Relaxed point defects in Mo2Si (I4/mcm)

Each is one defect in a periodic cell, named by the atoms that it adds and removes. Nearby atoms may have rearranged, and its site needn't be the most stable one. Unless it was free, the lattice is the bulk crystal's, which may come from another functional.

One interstitial He atom (HeMo32Si16), relaxed in r2SCAN with the lattice free:
49
Lattice="-5.9491 -5.9492 -4.9437 -5.9495 -5.9495 4.9435 -5.943 5.9426 4.9436" pbc="T T T"
Mo -7.977 -5.008 -2.495
Mo -5.02 -3.909 -2.469
Si -8.894 -8.894 -1.261
Si -8.951 -3.016 -1.262
Si -5.981 -5.935 -1.239
Si -2.993 -2.948 -1.239
Mo -7.815 -1.113 -0.152
Mo -10.957 -8.004 -0.022
Mo -7.978 -6.896 -0.006
Mo -9.868 -5.014 -0.007
Mo -6.888 -3.905 -0.022
Mo -10.995 -2.084 -0.003
Mo -5.023 -2.04 -0.022
Mo -2.032 -0.951 -0.007
He -8.921 -0.011 0.902
Si -11.896 -5.956 1.224
Si -8.928 -2.965 1.227
Si -11.875 -0.017 1.227
Si -5.964 -0.002 1.227
Mo -12.812 -8.015 2.439
Mo -9.869 -6.9 2.449
Mo -7.976 -5.01 2.448
Mo -5.033 -3.895 2.439
Mo -3.918 -0.952 2.449
Mo -13.931 -5.021 2.457
Mo -10.951 -3.909 2.461
Mo -6.876 -2.053 2.475
Mo -12.819 -2.041 2.461
Mo -5.019 2.023 2.461
Mo -9.931 -1.021 2.608
Mo -7.908 1.002 2.606
Si -5.984 -5.984 3.682
Si -11.861 -5.927 3.682
Si -8.903 -3.014 3.705
Si -5.916 -0.026 3.705
Mo -15.973 -4.854 4.792
Mo -9.864 -5.011 4.937
Mo -12.794 -3.884 4.941
Mo -6.873 -3.921 4.922
Mo -10.97 -2.06 4.928
Mo -7.973 -0.956 4.939
Mo -9.866 0.937 4.939
Mo -6.87 2.04 4.928
Si -14.861 -3.003 6.17
Si -8.922 -2.982 6.167
Si -11.892 -0.012 6.167
Si -8.917 2.964 6.167
Mo -12.837 -2.059 7.404
Mo -9.857 -0.947 7.4

One interstitial F atom (FMo64Si32), relaxed in r2SCAN with the lattice free:
97
Lattice="-11.8937 0 0 5.9468 -5.9468 -9.8766 0 -23.7873 -19.7532" pbc="T T T"
Mo 0.96 -27.698 -27.17
Mo -4.985 -27.681 -27.15
Si -2.957 -26.745 -25.937
Si 2.972 -26.745 -25.937
Mo -4.985 -25.81 -24.724
Mo 0.96 -25.793 -24.703
Mo -2.041 -24.697 -24.71
Mo 3.912 -24.704 -24.68
Si -5.903 -23.808 -23.451
Si 0.001 -23.775 -23.465
Mo -3.887 -24.718 -22.225
Mo 2.046 -24.707 -22.235
Mo -2.02 -22.85 -22.225
Mo -7.987 -22.847 -22.187
Mo -5.01 -21.727 -22.223
Mo 0.949 -21.743 -22.235
Si -5.929 -23.773 -20.996
Si 0.018 -23.771 -21
Si -2.965 -20.809 -20.996
Si 2.98 -20.788 -20.996
Mo -9.834 -22.826 -19.771
Mo -3.901 -22.837 -19.762
Mo -6.872 -21.731 -19.76
Mo -0.936 -21.74 -19.761
Mo -5.007 -19.866 -19.76
Mo 0.952 -19.858 -19.761
Mo -2.044 -18.771 -19.771
Mo 3.916 -18.76 -19.762
Si -8.91 -20.805 -18.532
Si -2.968 -20.792 -18.532
Si -0.028 -17.861 -18.545
Si -5.932 -17.828 -18.532
Mo 1.166 -16.01 -17.424
Mo -0.946 -19.863 -17.273
Mo -6.892 -19.846 -17.294
Mo -3.891 -18.75 -17.287
Mo 2.05 -18.757 -17.317
Mo -2.082 -16.941 -17.311
Mo 3.913 -16.894 -17.317
Mo -5.003 -15.805 -17.273
Si -5.939 -17.834 -16.06
Si 0.008 -17.836 -16.06
Si -2.976 -14.852 -16.06
F 0.007 -14.852 -16.059
Si 2.992 -14.852 -16.06
Mo -9.797 -16.941 -14.81
Mo -3.897 -16.894 -14.804
Mo -6.875 -15.805 -14.847
Mo -5.003 -13.898 -14.847
Mo -2.082 -12.762 -14.81
Mo 3.913 -12.81 -14.804
Mo -1.151 -16.01 -14.696
Mo 1.166 -13.694 -14.697
Si -8.876 -14.888 -13.575
Si -3.002 -14.816 -13.575
Si -5.932 -11.876 -13.588
Si -0.028 -11.842 -13.575
Mo -6.88 -13.908 -12.359
Mo 3.916 -10.943 -12.358
Mo -5.007 -9.837 -12.361
Mo 0.952 -9.846 -12.359
Mo -0.921 -13.923 -12.346
Mo -9.838 -12.804 -12.31
Mo -3.911 -12.8 -12.349
Mo -2.044 -10.933 -12.349
Si -5.949 -11.879 -11.124
Si -0.003 -11.878 -11.12
Si -2.965 -8.895 -11.124
Si 2.98 -8.915 -11.124
Mo -9.858 -10.957 -9.895
Mo -3.891 -10.953 -9.933
Mo -6.868 -9.834 -9.897
Mo -0.933 -9.849 -9.885
Mo -5.01 -7.976 -9.897
Mo 0.949 -7.961 -9.885
Mo -2.02 -6.853 -9.895
Mo 3.907 -6.857 -9.933
Si -8.949 -8.941 -8.669
Si -2.929 -8.869 -8.669
Si -5.903 -5.895 -8.669
Si 0.001 -5.929 -8.655
Mo -7.097 -7.747 -7.547
Mo -0.928 -7.951 -7.396
Mo 2.049 -6.863 -7.44
Mo -3.85 -6.816 -7.434
Mo -2.041 -5.006 -7.41
Mo 3.912 -5 -7.44
Si -5.939 -5.921 -6.184
Si 0.008 -5.923 -6.184
Mo -9.838 -5.006 -4.957
Mo -6.893 -3.894 -4.971
Mo -3.897 -5 -4.927
Mo -0.945 -3.911 -4.95
Si -8.915 -2.965 -3.712
Si -2.963 -2.951 -3.712
Mo -6.883 -2.017 -2.482
Mo -0.925 -2.026 -2.484
